Relaxed structures from a DFT study of these cases:
- a 2-atom Rh cluster on α-cristobalite SiO2(101) with 4.9 Si-CH3 per nm²
- a single Rh adatom on α-cristobalite SiO2(101) with 4.9 Si-CH3 per nm²
- a 3-atom Rh cluster on α-cristobalite SiO2(101) with 4.9 Si-CH3 per nm²
- a 4-atom Rh cluster on α-cristobalite SiO2(101) with 4.9 Si-CH3 per nm²
- a 5-atom Rh cluster on α-cristobalite SiO2(101) with 4.9 Si-CH3 per nm²
- a 6-atom Rh cluster on α-cristobalite SiO2(101) with 4.9 Si-CH3 per nm²

They can include metastable forms and reference structures, such as a clean host or a free molecule. Learned potentials proposed many of the starting structures, and made any amorphous part.

A slab (C8H32O56Rh5Si32, net moment 5 μB), relaxed in r2SCAN+rVV10 with the first 40 atoms held:
133
Lattice="12.8567 0 0 -2.0524 12.6918 0 0 0 27.8" pbc="T T F"
H 7.08 2.814 2
H 3.353 5.987 2
H -0.375 9.16 2
H 8.755 12.333 2
H 1.73 0.184 2.474
H 10.859 3.357 2.474
H 7.132 6.53 2.474
H 3.405 9.703 2.474
O 5.86 1.102 3.332
O 2.133 4.275 3.332
O 11.262 7.448 3.332
O 7.535 10.621 3.332
Si 6.589 2.542 3.355
Si 2.862 5.715 3.355
Si -0.866 8.888 3.355
Si 8.264 12.061 3.355
Si 2.254 0.294 3.843
O 9.266 0.518 3.774
Si 11.383 3.467 3.843
O 5.539 3.691 3.774
Si 7.656 6.64 3.843
O 1.812 6.864 3.774
Si 3.929 9.813 3.843
O 10.942 10.037 3.774
O 0 2.816 3.898
O 9.129 5.989 3.898
O 5.402 9.162 3.898
O 1.675 12.335 3.898
Si 5.232 0.017 4.345
O 2.383 1.84 4.29
Si 1.505 3.19 4.345
O 11.512 5.013 4.29
Si 10.634 6.363 4.345
O 7.785 8.186 4.29
Si 6.907 9.536 4.345
O 4.058 11.359 4.29
O 7.806 2.577 4.414
O 4.078 5.75 4.414
O 0.351 8.923 4.414
O 9.48 12.096 4.414
Si 9.103 1.719 4.84
Si 5.376 4.892 4.848
Si 1.648 8.067 4.841
Si 10.778 11.239 4.844
O 10.409 2.67 4.866
O 6.68 5.846 4.866
O 2.954 9.018 4.864
O -0.774 12.193 4.864
O 5.285 0.631 5.841
O 1.527 3.807 5.838
O 10.692 7.025 5.823
O 6.946 10.139 5.844
O 8.887 1.117 6.32
O 5.182 4.302 6.343
O 1.434 7.468 6.319
O 10.568 10.651 6.329
Si 4.725 0.363 7.328
Si 1.015 3.567 7.347
O 9.401 5.305 7.255
Si 10.146 6.738 7.312
Si 6.406 9.905 7.345
O 0.279 2.135 7.44
O 5.631 8.491 7.419
O 1.89 11.648 7.35
O 3.711 1.557 7.723
O 5.402 11.111 7.726
O 11.004 0.607 7.823
Si 9.553 1.306 7.775
Si 5.839 4.473 7.809
O -0.013 4.732 7.77
O 3.534 6.947 7.835
Si 2.076 7.639 7.789
O 9.102 7.884 7.768
O -0.19 10.114 7.848
Si -1.649 10.803 7.804
O 7.312 3.822 7.859
O 9.719 2.859 8.169
O 2.246 9.196 8.198
O -1.495 12.355 8.242
Si 8.829 4.211 8.309
O 5.945 6.018 8.252
O 5.918 0.374 8.426
Si 12.485 0.991 8.39
O 2.273 3.645 8.367
O 11.339 6.749 8.407
Si 5.01 7.346 8.387
O 7.623 9.936 8.411
Si 1.303 10.512 8.351
O 8.557 0.579 8.84
Si 3.527 2.728 8.827
O 1.094 6.918 8.844
O 10.232 10.054 8.846
O 4.887 3.657 8.865
Si -0.19 5.926 8.862
Si 8.933 9.082 8.859
Si 5.208 12.261 8.86
C 8.974 4.872 10.024
H 9.35 5.892 10.094
C 1.264 11.073 10.108
C 12.348 1.519 10.151
C 4.912 7.86 10.152
H 11.467 2.153 10.284
H 4.113 8.592 10.29
H 0.379 11.689 10.28
H 2.136 11.665 10.39
H 2.485 1.268 10.478
H 0.361 2.074 10.505
C 3.244 2.054 10.514
H 7.96 4.845 10.518
H 5.839 8.3 10.518
C 5.174 11.489 10.536
H 9.705 4.235 10.576
C -0.328 5.288 10.582
C 8.736 8.472 10.585
H 5.99 10.766 10.61
Rh 6.131 2.766 10.723
H 11.801 4.484 10.682
H 7.972 7.699 10.676
H 4.233 10.953 10.684
H 12.215 0.648 10.798
H 4.686 6.99 10.774
H 1.203 10.213 10.779
H 0.644 4.899 10.896
H 4.153 1.607 10.954
H 9.679 8.061 10.95
Rh 7.976 1.134 11.075
H 2.903 2.829 11.203
H 8.464 9.301 11.243
H -0.605 6.086 11.274
H 5.225 12.134 11.477
Rh 8.367 3.461 11.876
Rh 6.094 3.127 13.061
Rh 7.839 1.566 13.406

A slab (C8H32O56Rh5Si32, net moment 5 μB), relaxed in r2SCAN+rVV10 with the first 40 atoms held:
133
Lattice="12.8567 0 0 -2.0524 12.6918 0 0 0 27.8" pbc="T T F"
H 7.08 2.814 2
H 3.353 5.987 2
H -0.375 9.16 2
H 8.755 12.333 2
H 1.73 0.184 2.474
H 10.859 3.357 2.474
H 7.132 6.53 2.474
H 3.405 9.703 2.474
O 5.86 1.102 3.332
O 2.133 4.275 3.332
O 11.262 7.448 3.332
O 7.535 10.621 3.332
Si 6.589 2.542 3.355
Si 2.862 5.715 3.355
Si -0.866 8.888 3.355
Si 8.264 12.061 3.355
Si 2.254 0.294 3.843
O 9.266 0.518 3.774
Si 11.383 3.467 3.843
O 5.539 3.691 3.774
Si 7.656 6.64 3.843
O 1.812 6.864 3.774
Si 3.929 9.813 3.843
O 10.942 10.037 3.774
O 0 2.816 3.898
O 9.129 5.989 3.898
O 5.402 9.162 3.898
O 1.675 12.335 3.898
Si 5.232 0.017 4.345
O 2.383 1.84 4.29
Si 1.505 3.19 4.345
O 11.512 5.013 4.29
Si 10.634 6.363 4.345
O 7.785 8.186 4.29
Si 6.907 9.536 4.345
O 4.058 11.359 4.29
O 7.806 2.577 4.414
O 4.078 5.75 4.414
O 0.351 8.923 4.414
O 9.48 12.096 4.414
Si 9.103 1.72 4.842
Si 5.376 4.892 4.847
Si 1.648 8.066 4.843
Si 10.778 11.238 4.843
O 10.409 2.67 4.866
O 6.68 5.846 4.866
O 2.954 9.019 4.864
O -0.775 12.193 4.865
O 5.262 0.646 5.836
O 1.53 3.804 5.839
O 10.695 7.027 5.82
O 6.954 10.135 5.846
O 8.889 1.127 6.328
O 5.181 4.296 6.338
O 1.441 7.468 6.324
O 10.566 10.644 6.325
O 9.417 5.29 7.244
Si 4.725 0.356 7.328
Si 1.01 3.551 7.343
Si 10.151 6.729 7.308
Si 6.424 9.886 7.348
O 1.914 11.627 7.338
O 0.273 2.119 7.421
O 5.646 8.474 7.41
O 5.422 11.089 7.739
O 10.996 0.602 7.84
Si 9.546 1.306 7.791
O 3.693 1.517 7.774
O 7.315 3.807 7.844
Si 5.844 4.459 7.803
O -0.019 4.715 7.768
O 3.543 6.942 7.844
Si 2.083 7.627 7.798
O 9.101 7.865 7.77
O -0.182 10.11 7.835
Si -1.646 10.791 7.798
O 9.724 2.86 8.195
O 5.954 6.004 8.248
O 2.242 9.181 8.221
O -1.499 12.342 8.236
Si 8.824 4.21 8.299
Si 1.308 10.507 8.347
O 5.94 0.378 8.391
Si 12.486 0.98 8.383
O 2.263 3.621 8.371
O 11.349 6.747 8.396
Si 5.025 7.335 8.387
O 7.636 9.917 8.418
Si 3.527 2.724 8.84
O 4.883 3.65 8.847
O 1.103 6.889 8.845
O 10.245 10.032 8.842
Si 5.213 12.254 8.848
O 8.546 0.59 8.857
Si -0.191 5.91 8.857
Si 8.946 9.061 8.864
C 8.9 4.918 10.002
C 12.382 1.516 10.144
H 9.662 5.686 10.132
C 4.949 7.863 10.15
C 1.253 11.098 10.095
H 7.913 5.368 10.238
H 0.361 11.708 10.247
H 11.544 2.205 10.277
H 4.122 8.559 10.302
H 2.12 11.701 10.37
H 0.428 2.016 10.494
H 5.864 8.354 10.482
H 2.629 1.247 10.558
C 3.251 2.147 10.572
C -0.369 5.27 10.572
C 8.766 8.448 10.589
H 4.215 10.908 10.643
C 5.075 11.574 10.552
H 9.161 4.046 10.683
H 11.69 4.533 10.666
H 7.989 7.691 10.693
H 12.2 0.653 10.789
H 4.785 6.992 10.791
H 1.195 10.252 10.783
H 5.976 11.007 10.796
Rh 7.583 1.639 10.948
H 0.565 4.796 10.883
H 9.707 8.011 10.932
Rh 5.568 3.091 11.068
H 4.152 1.78 11.152
H 2.729 2.896 11.171
H -0.575 6.083 11.272
H 8.526 9.277 11.259
H 4.949 12.349 11.347
Rh 7.698 4.071 11.891
Rh 7.827 1.913 13.31
Rh 5.885 3.232 13.404

A slab (C8H32O56Rh5Si32, net moment 5 μB), relaxed in r2SCAN+rVV10 with the first 40 atoms held:
133
Lattice="12.8567 0 0 -2.0524 12.6918 0 0 0 27.8" pbc="T T F"
H 7.08 2.814 2
H 3.353 5.987 2
H -0.375 9.16 2
H 8.755 12.333 2
H 1.73 0.184 2.474
H 10.859 3.357 2.474
H 7.132 6.53 2.474
H 3.405 9.703 2.474
O 5.86 1.102 3.332
O 2.133 4.275 3.332
O 11.262 7.448 3.332
O 7.535 10.621 3.332
Si 6.589 2.542 3.355
Si 2.862 5.715 3.355
Si -0.866 8.888 3.355
Si 8.264 12.061 3.355
Si 2.254 0.294 3.843
O 9.266 0.518 3.774
Si 11.383 3.467 3.843
O 5.539 3.691 3.774
Si 7.656 6.64 3.843
O 1.812 6.864 3.774
Si 3.929 9.813 3.843
O 10.942 10.037 3.774
O 0 2.816 3.898
O 9.129 5.989 3.898
O 5.402 9.162 3.898
O 1.675 12.335 3.898
Si 5.232 0.017 4.345
O 2.383 1.84 4.29
Si 1.505 3.19 4.345
O 11.512 5.013 4.29
Si 10.634 6.363 4.345
O 7.785 8.186 4.29
Si 6.907 9.536 4.345
O 4.058 11.359 4.29
O 7.806 2.577 4.414
O 4.078 5.75 4.414
O 0.351 8.923 4.414
O 9.48 12.096 4.414
Si 9.105 1.725 4.836
Si 5.371 4.888 4.832
Si 1.65 8.068 4.846
Si 10.783 11.239 4.846
O 10.407 2.68 4.864
O 6.676 5.843 4.866
O 2.954 9.023 4.864
O -0.777 12.203 4.865
O 5.244 0.698 5.806
O 1.556 3.816 5.834
O 10.699 7.005 5.829
O 6.884 10.095 5.868
O 8.941 1.138 6.327
O 5.171 4.213 6.29
O 1.475 7.487 6.341
O 10.634 10.639 6.336
Si 5.051 0.359 7.369
Si 1.306 3.492 7.393
O 9.676 5.164 7.352
Si 10.328 6.638 7.356
O 11.288 0.769 7.497
Si 6.614 9.887 7.456
O 2.386 11.567 7.481
O 0.763 1.987 7.552
O 7.471 3.744 7.551
O 3.738 7.002 7.626
O 0.08 10.242 7.629
Si 9.768 1.255 7.702
Si 6.001 4.395 7.653
Si 2.239 7.591 7.763
O 5.938 8.459 7.761
Si -1.454 10.724 7.758
O 9.248 7.682 7.941
O 3.981 1.394 8.025
O 0.199 4.508 7.979
O 6.154 5.944 8.019
O 5.601 10.991 8.022
O 6.47 0.546 8.101
O 2.679 3.656 8.23
O 8.031 9.992 8.233
Si 12.67 0.942 8.338
O 9.792 2.762 8.306
Si 8.882 4.105 8.282
O 11.639 6.691 8.301
O 2.335 9.107 8.313
Si 1.518 10.51 8.35
O -1.446 12.228 8.343
Si 5.17 7.191 8.381
O 9.047 0.319 8.81
O 1.39 6.722 8.83
O 10.611 9.779 8.8
Si 3.827 2.728 8.925
O 5.197 3.643 8.868
Si 0.032 5.84 8.895
Si 9.173 9.025 8.857
Si 5.467 12.317 8.977
H 8.085 5.812 9.812
C 8.616 4.868 9.952
H 0.61 12.014 10.032
C 12.28 1.451 10.072
H 11.9 2.474 10.106
H 4.087 9.81 10.12
C 1.285 11.154 10.065
C 4.886 7.081 10.2
H 9.583 5.097 10.41
H 4.601 6.04 10.389
H 11.503 0.789 10.471
Rh 6.781 2.856 10.462
H 2.255 11.469 10.484
H 4.083 7.721 10.558
C 8.8 8.625 10.614
H 0.279 1.378 10.743
H 2.323 1.912 10.658
C 3.265 2.465 10.671
C -0.258 5.391 10.658
H 7.844 8.107 10.709
H 0.855 10.411 10.74
Rh 8.585 1.411 10.843
H 8.089 4.307 10.77
H 11.728 4.746 10.783
H 5.775 7.289 10.797
Rh 5.195 1.033 10.898
H 9.575 7.991 11.05
H 3.057 3.465 11.068
H 0.607 4.857 11.058
C 4.486 10.192 11.059
Rh 4.96 12.16 11.146
H 8.739 9.542 11.204
H -0.408 6.284 11.267
H 5.443 9.693 11.268
H 3.867 2.039 11.565
H 3.786 9.973 11.875
Rh 6.933 1.591 12.716

A slab (C8H32O56Rh5Si32, net moment 5 μB), relaxed in PBEsol with the first 40 atoms held:
133
Lattice="12.8567 0 0 -2.0524 12.6918 0 0 0 27.8" pbc="T T F"
H 7.08 2.814 2
H 3.353 5.987 2
H -0.375 9.16 2
H 8.755 12.333 2
H 1.73 0.184 2.474
H 10.859 3.357 2.474
H 7.132 6.53 2.474
H 3.405 9.703 2.474
O 5.86 1.102 3.332
O 2.133 4.275 3.332
O 11.262 7.448 3.332
O 7.535 10.621 3.332
Si 6.589 2.542 3.355
Si 2.862 5.715 3.355
Si -0.866 8.888 3.355
Si 8.264 12.061 3.355
Si 2.254 0.294 3.843
O 9.266 0.518 3.774
Si 11.383 3.467 3.843
O 5.539 3.691 3.774
Si 7.656 6.64 3.843
O 1.812 6.864 3.774
Si 3.929 9.813 3.843
O 10.942 10.037 3.774
O 0 2.816 3.898
O 9.129 5.989 3.898
O 5.402 9.162 3.898
O 1.675 12.335 3.898
Si 5.232 0.017 4.345
O 2.383 1.84 4.29
Si 1.505 3.19 4.345
O 11.512 5.013 4.29
Si 10.634 6.363 4.345
O 7.785 8.186 4.29
Si 6.907 9.536 4.345
O 4.058 11.359 4.29
O 7.806 2.577 4.414
O 4.078 5.75 4.414
O 0.351 8.923 4.414
O 9.48 12.096 4.414
Si 9.106 1.719 4.852
O 10.415 2.672 4.883
Si 5.378 4.891 4.86
O 6.686 5.847 4.883
Si 1.651 8.066 4.854
O 2.96 9.02 4.881
Si 10.781 11.238 4.856
O -0.768 12.195 4.881
O 10.696 7.015 5.836
O 5.279 0.63 5.852
O 1.524 3.797 5.851
O 6.945 10.134 5.857
O 8.893 1.119 6.343
O 1.437 7.473 6.344
O 10.567 10.652 6.35
O 5.18 4.308 6.366
Si 4.717 0.354 7.345
O 9.403 5.309 7.309
Si 10.157 6.742 7.34
Si 1.022 3.567 7.374
Si 6.415 9.905 7.372
O 1.877 11.637 7.363
O 0.278 2.136 7.491
O 5.636 8.489 7.454
Si 9.561 1.316 7.806
O 3.697 1.547 7.753
Si 5.85 4.473 7.837
O -0.006 4.742 7.795
Si 2.083 7.644 7.822
O 9.108 7.897 7.784
Si -1.645 10.804 7.832
O 5.414 11.121 7.759
O 11.006 0.594 7.872
O 7.324 3.811 7.875
O 3.541 6.939 7.871
O -0.19 10.093 7.879
O 9.748 2.869 8.209
O 2.263 9.201 8.248
O 5.957 6.016 8.307
O -1.475 12.356 8.28
Si 12.489 0.987 8.449
O 2.289 3.658 8.393
Si 8.832 4.211 8.365
O 11.349 6.767 8.444
Si 5.015 7.35 8.439
O 7.63 9.947 8.449
Si 1.301 10.513 8.394
O 5.906 0.367 8.454
O 8.545 0.613 8.886
Si 3.531 2.72 8.867
O 4.909 3.642 8.904
Si -0.183 5.928 8.903
O 1.106 6.925 8.891
Si 8.941 9.082 8.897
O 10.239 10.064 8.894
Si 5.203 12.267 8.905
C 8.947 4.825 10.103
C 1.256 11.082 10.15
C 12.367 1.483 10.222
H 9.311 5.858 10.209
C 4.924 7.875 10.204
H 4.159 8.658 10.327
H 0.386 11.739 10.304
H 11.511 2.162 10.371
H 2.157 11.645 10.439
H 2.548 1.242 10.564
H 0.417 1.985 10.59
C 3.253 2.09 10.575
H 9.692 4.167 10.649
H 7.883 4.783 10.56
C -0.332 5.298 10.628
H 5.882 8.27 10.572
C 8.749 8.463 10.623
C 5.181 11.537 10.602
H 11.76 4.517 10.734
H 7.968 7.694 10.717
H 5.984 10.787 10.687
H 12.188 0.594 10.847
Rh 6.044 2.767 10.77
H 4.645 7.017 10.835
H 1.151 10.22 10.826
H 4.216 11.037 10.787
H 0.635 4.875 10.943
Rh 7.901 1.142 11.046
H 9.699 8.033 10.978
H 4.194 1.719 11.069
H 2.843 2.879 11.223
H -0.58 6.118 11.321
H 8.495 9.298 11.296
H 5.261 12.202 11.565
Rh 8.281 3.481 11.847
Rh 6.08 3.082 13.114
Rh 7.823 1.549 13.382

A slab (C8H32O56Rh5Si32, net moment 5 μB), relaxed in rev-vdW-DF2 with the first 40 atoms held:
133
Lattice="12.8567 0 0 -2.0524 12.6918 0 0 0 27.8" pbc="T T F"
H 7.08 2.814 2
H 3.353 5.987 2
H -0.375 9.16 2
H 8.755 12.333 2
H 1.73 0.184 2.474
H 10.859 3.357 2.474
H 7.132 6.53 2.474
H 3.405 9.703 2.474
O 5.86 1.102 3.332
O 2.133 4.275 3.332
O 11.262 7.448 3.332
O 7.535 10.621 3.332
Si 6.589 2.542 3.355
Si 2.862 5.715 3.355
Si -0.866 8.888 3.355
Si 8.264 12.061 3.355
Si 2.254 0.294 3.843
O 9.266 0.518 3.774
Si 11.383 3.467 3.843
O 5.539 3.691 3.774
Si 7.656 6.64 3.843
O 1.812 6.864 3.774
Si 3.929 9.813 3.843
O 10.942 10.037 3.774
O 0 2.816 3.898
O 9.129 5.989 3.898
O 5.402 9.162 3.898
O 1.675 12.335 3.898
Si 5.232 0.017 4.345
O 2.383 1.84 4.29
Si 1.505 3.19 4.345
O 11.512 5.013 4.29
Si 10.634 6.363 4.345
O 7.785 8.186 4.29
Si 6.907 9.536 4.345
O 4.058 11.359 4.29
O 7.806 2.577 4.414
O 4.078 5.75 4.414
O 0.351 8.923 4.414
O 9.48 12.096 4.414
Si 9.104 1.716 4.858
O 10.417 2.671 4.892
Si 5.376 4.888 4.868
O 6.687 5.846 4.892
Si 1.649 8.063 4.859
O 2.962 9.019 4.891
Si 10.779 11.235 4.862
O -0.767 12.194 4.891
O 10.697 7.035 5.833
O 5.286 0.64 5.852
O 1.526 3.81 5.85
O 6.949 10.142 5.856
O 8.875 1.107 6.347
O 1.423 7.452 6.343
O 5.175 4.285 6.37
O 10.556 10.635 6.352
Si 4.715 0.364 7.345
O 9.403 5.297 7.269
Si 10.143 6.745 7.331
Si 1.008 3.57 7.368
Si 6.407 9.906 7.367
O 1.887 11.635 7.362
O 0.275 2.127 7.474
O 5.639 8.478 7.453
O 3.678 1.553 7.741
O 5.385 11.114 7.742
Si 9.558 1.294 7.807
Si 5.85 4.447 7.843
O -0.037 4.736 7.789
O 3.545 6.904 7.849
Si 2.088 7.621 7.816
O 9.078 7.885 7.79
Si -1.64 10.783 7.831
O 11.005 0.564 7.852
O 7.325 3.776 7.884
O -0.181 10.069 7.863
O 9.758 2.853 8.21
O 2.284 9.184 8.23
Si 8.842 4.203 8.343
O 5.977 5.998 8.299
O -1.462 12.341 8.274
Si 12.489 0.969 8.432
O 2.269 3.67 8.402
O 11.33 6.768 8.449
Si 5.019 7.324 8.427
Si 1.313 10.494 8.381
O 5.9 0.388 8.465
O 7.62 9.962 8.453
O 8.546 0.592 8.895
Si 3.511 2.72 8.87
O 4.899 3.63 8.918
Si -0.197 5.926 8.904
O 1.103 6.915 8.894
Si 8.926 9.081 8.903
O 10.244 10.045 8.9
Si 5.193 12.258 8.897
C 8.983 4.878 10.065
H 9.38 5.898 10.118
C 12.333 1.471 10.209
C 4.888 7.823 10.205
C 1.253 11.045 10.151
H 11.461 2.129 10.343
H 4.105 8.584 10.332
H 0.369 11.678 10.317
H 2.461 1.243 10.522
H 2.139 11.62 10.454
H 0.362 1.994 10.594
C 3.206 2.05 10.564
H 9.709 4.228 10.628
H 7.955 4.88 10.55
C -0.329 5.283 10.633
H 5.827 8.227 10.606
C 8.723 8.473 10.639
C 5.153 11.486 10.583
H 11.801 4.468 10.737
H 7.954 7.694 10.732
H 5.977 10.762 10.667
H 4.205 10.949 10.736
H 12.165 0.578 10.831
Rh 6.101 2.83 10.85
H 4.614 6.944 10.809
H 1.167 10.169 10.812
H 0.655 4.902 10.947
H 4.125 1.627 11.026
H 9.674 8.061 11.011
Rh 7.951 1.186 11.13
H 2.833 2.834 11.24
H -0.614 6.088 11.328
H 8.447 9.312 11.296
H 5.205 12.154 11.513
Rh 8.346 3.525 11.965
Rh 6.106 3.13 13.211
Rh 7.859 1.568 13.48

A slab (C8H32O56Rh6Si32, net moment 8 μB), relaxed in r2SCAN+rVV10 with the first 40 atoms held:
134
Lattice="12.8567 0 0 -2.0524 12.6918 0 0 0 27.8" pbc="T T F"
H 7.08 2.814 2
H 3.353 5.987 2
H -0.375 9.16 2
H 8.755 12.333 2
H 1.73 0.184 2.474
H 10.859 3.357 2.474
H 7.132 6.53 2.474
H 3.405 9.703 2.474
O 5.86 1.102 3.332
O 2.133 4.275 3.332
O 11.262 7.448 3.332
O 7.535 10.621 3.332
Si 6.589 2.542 3.355
Si 2.862 5.715 3.355
Si -0.866 8.888 3.355
Si 8.264 12.061 3.355
Si 2.254 0.294 3.843
O 9.266 0.518 3.774
Si 11.383 3.467 3.843
O 5.539 3.691 3.774
Si 7.656 6.64 3.843
O 1.812 6.864 3.774
Si 3.929 9.813 3.843
O 10.942 10.037 3.774
O 0 2.816 3.898
O 9.129 5.989 3.898
O 5.402 9.162 3.898
O 1.675 12.335 3.898
Si 5.232 0.017 4.345
O 2.383 1.84 4.29
Si 1.505 3.19 4.345
O 11.512 5.013 4.29
Si 10.634 6.363 4.345
O 7.785 8.186 4.29
Si 6.907 9.536 4.345
O 4.058 11.359 4.29
O 7.806 2.577 4.414
O 4.078 5.75 4.414
O 0.351 8.923 4.414
O 9.48 12.096 4.414
Si 9.103 1.718 4.847
Si 5.373 4.894 4.837
Si 1.648 8.066 4.841
Si 10.777 11.238 4.838
O 10.408 2.671 4.866
O 6.68 5.844 4.864
O 2.953 9.019 4.864
O -0.775 12.191 4.864
O 5.269 0.633 5.841
O 1.555 3.816 5.838
O 10.674 6.993 5.837
O 6.969 10.141 5.841
O 8.914 1.126 6.342
O 5.141 4.294 6.311
O 1.436 7.472 6.322
O 10.56 10.633 6.314
Si 4.738 0.372 7.341
O 0.268 2.108 7.32
Si 1.022 3.538 7.336
O 9.381 5.303 7.337
Si 10.146 6.725 7.339
Si 6.435 9.895 7.34
O 5.652 8.49 7.403
O 1.948 11.632 7.386
O 5.424 11.102 7.705
Si 9.557 1.31 7.811
O 3.713 1.537 7.771
O 7.267 3.771 7.769
Si 5.804 4.458 7.77
O -0.017 4.691 7.775
O 3.553 6.942 7.812
Si 2.087 7.618 7.791
O 9.119 7.887 7.787
O -0.168 10.106 7.794
Si -1.63 10.786 7.775
O 11.012 0.624 7.89
O 9.682 2.864 8.222
O 5.977 6.012 8.185
O 2.244 9.17 8.228
O -1.47 12.344 8.182
Si 12.535 0.988 8.329
Si 8.739 4.185 8.313
O 5.966 0.419 8.399
O 2.223 3.552 8.422
O 11.36 6.733 8.408
Si 5.037 7.328 8.354
O 7.643 9.936 8.416
Si 1.31 10.495 8.353
O 4.841 3.721 8.83
O 1.118 6.864 8.835
O 10.263 10.055 8.838
Si 5.208 12.241 8.832
O 8.566 0.556 8.876
Si 3.556 2.731 8.866
Si -0.181 5.89 8.865
Si 8.958 9.09 8.872
C 12.571 1.585 10.073
H 11.803 2.395 10.131
C 8.583 4.783 10.051
H 8.011 5.711 10.104
C 4.948 7.834 10.125
C 1.191 11.053 10.107
H 0.353 11.745 10.214
H 4.118 8.528 10.273
H 0.686 1.976 10.373
H 9.569 4.958 10.517
H 5.857 8.323 10.474
C 5.034 11.523 10.514
H 2.089 11.562 10.458
C 3.441 2.1 10.591
H 7.965 3.997 10.584
C -0.345 5.277 10.59
C 8.791 8.497 10.605
H 4.179 10.843 10.562
H 12.286 0.722 10.722
H 2.726 1.287 10.705
H 11.692 4.566 10.733
H 4.768 6.959 10.754
H 7.941 7.833 10.753
H 1.002 10.2 10.763
H 5.929 10.952 10.777
H 4.424 1.728 10.895
H 0.578 4.777 10.893
H 9.694 7.959 10.903
Rh 8.863 1.087 11.162
H 3.166 2.901 11.28
H -0.507 6.11 11.278
H 8.675 9.352 11.277
H 4.897 12.291 11.293
Rh 11.131 1.898 11.992
Rh 9.107 3.486 12.053
Rh 9.809 0.124 13.299
Rh 7.793 1.71 13.353
Rh 10.025 2.473 14.159

A slab (C8H32O56Rh6Si32, net moment 6 μB), relaxed in r2SCAN+rVV10 with the first 40 atoms held:
134
Lattice="12.8567 0 0 -2.0524 12.6918 0 0 0 27.8" pbc="T T F"
H 7.08 2.814 2
H 3.353 5.987 2
H -0.375 9.16 2
H 8.755 12.333 2
H 1.73 0.184 2.474
H 10.859 3.357 2.474
H 7.132 6.53 2.474
H 3.405 9.703 2.474
O 5.86 1.102 3.332
O 2.133 4.275 3.332
O 11.262 7.448 3.332
O 7.535 10.621 3.332
Si 6.589 2.542 3.355
Si 2.862 5.715 3.355
Si -0.866 8.888 3.355
Si 8.264 12.061 3.355
Si 2.254 0.294 3.843
O 9.266 0.518 3.774
Si 11.383 3.467 3.843
O 5.539 3.691 3.774
Si 7.656 6.64 3.843
O 1.812 6.864 3.774
Si 3.929 9.813 3.843
O 10.942 10.037 3.774
O 0 2.816 3.898
O 9.129 5.989 3.898
O 5.402 9.162 3.898
O 1.675 12.335 3.898
Si 5.232 0.017 4.345
O 2.383 1.84 4.29
Si 1.505 3.19 4.345
O 11.512 5.013 4.29
Si 10.634 6.363 4.345
O 7.785 8.186 4.29
Si 6.907 9.536 4.345
O 4.058 11.359 4.29
O 7.806 2.577 4.414
O 4.078 5.75 4.414
O 0.351 8.923 4.414
O 9.48 12.096 4.414
Si 9.101 1.72 4.844
Si 5.377 4.893 4.844
Si 1.648 8.069 4.839
Si 10.777 11.237 4.845
O 10.409 2.671 4.865
O 6.68 5.848 4.865
O 2.956 9.016 4.867
O -0.775 12.191 4.867
O 5.279 0.681 5.821
O 1.559 3.774 5.846
O 10.684 6.979 5.846
O 6.932 10.157 5.835
O 8.881 1.127 6.325
O 5.177 4.301 6.329
O 1.429 7.491 6.331
O 10.576 10.631 6.329
Si 4.762 0.359 7.315
Si 1.034 3.534 7.35
O 2.017 11.59 7.253
O 9.436 5.261 7.369
Si 10.175 6.692 7.351
O 5.756 8.438 7.437
Si 6.453 9.889 7.35
O 0.258 2.127 7.463
O 0.024 4.741 7.702
O 11.007 0.583 7.788
Si 9.543 1.264 7.791
O 3.695 1.471 7.807
O 7.306 3.773 7.821
Si 5.831 4.429 7.8
O 3.587 6.975 7.768
Si 2.121 7.633 7.776
O 9.141 7.845 7.807
O -0.126 10.152 7.803
Si -1.605 10.791 7.788
O 5.396 11.021 7.796
O 9.706 2.809 8.243
O -1.486 12.338 8.225
O 5.961 5.973 8.27
O 2.239 9.173 8.273
O 7.722 9.979 8.349
Si 1.362 10.552 8.319
O 5.98 0.397 8.379
Si 12.473 0.957 8.383
O 2.263 3.579 8.4
Si 8.792 4.15 8.363
O 11.4 6.727 8.422
Si 5.059 7.319 8.381
O 8.588 0.503 8.845
O 4.878 3.639 8.83
O 1.184 6.824 8.842
Si 3.554 2.702 8.868
Si -0.151 5.86 8.866
Si 8.966 9.07 8.859
O 10.319 9.989 8.853
Si 5.226 12.237 8.864
C 1.378 11.369 9.982
H 2.046 12.231 10.033
C 8.728 4.749 10.11
C 4.874 7.85 10.136
C 12.32 1.366 10.173
H 4.08 8.598 10.221
H 0.362 11.744 10.207
H 11.548 2.12 10.34
H 7.777 5.251 10.299
H 9.523 5.464 10.338
H -0.016 3.949 10.429
C -0.268 5.009 10.507
H 7.902 7.665 10.532
H 0.393 1.719 10.62
C 3.344 2.157 10.613
H 5.782 8.277 10.563
C 8.611 8.496 10.573
C 5.005 11.621 10.582
H 12.023 0.459 10.707
H 2.563 1.407 10.735
Rh 11.391 8.589 10.715
H 4.16 10.939 10.674
H 8.81 3.918 10.813
H 4.581 6.995 10.753
Rh 1.034 8.124 10.77
H 1.74 10.65 10.773
H 11.577 5.054 10.944
H 5.903 11.09 10.906
H 4.275 1.737 10.998
H 3.089 3.019 11.235
H 0.491 5.431 11.219
H 9.473 8.107 11.177
H 8.168 9.302 11.161
H 4.845 12.452 11.273
Rh 0.134 10.255 11.811
Rh -0.601 6.784 12.235
Rh -1.404 8.908 13.245
Rh 1.027 8.408 13.279
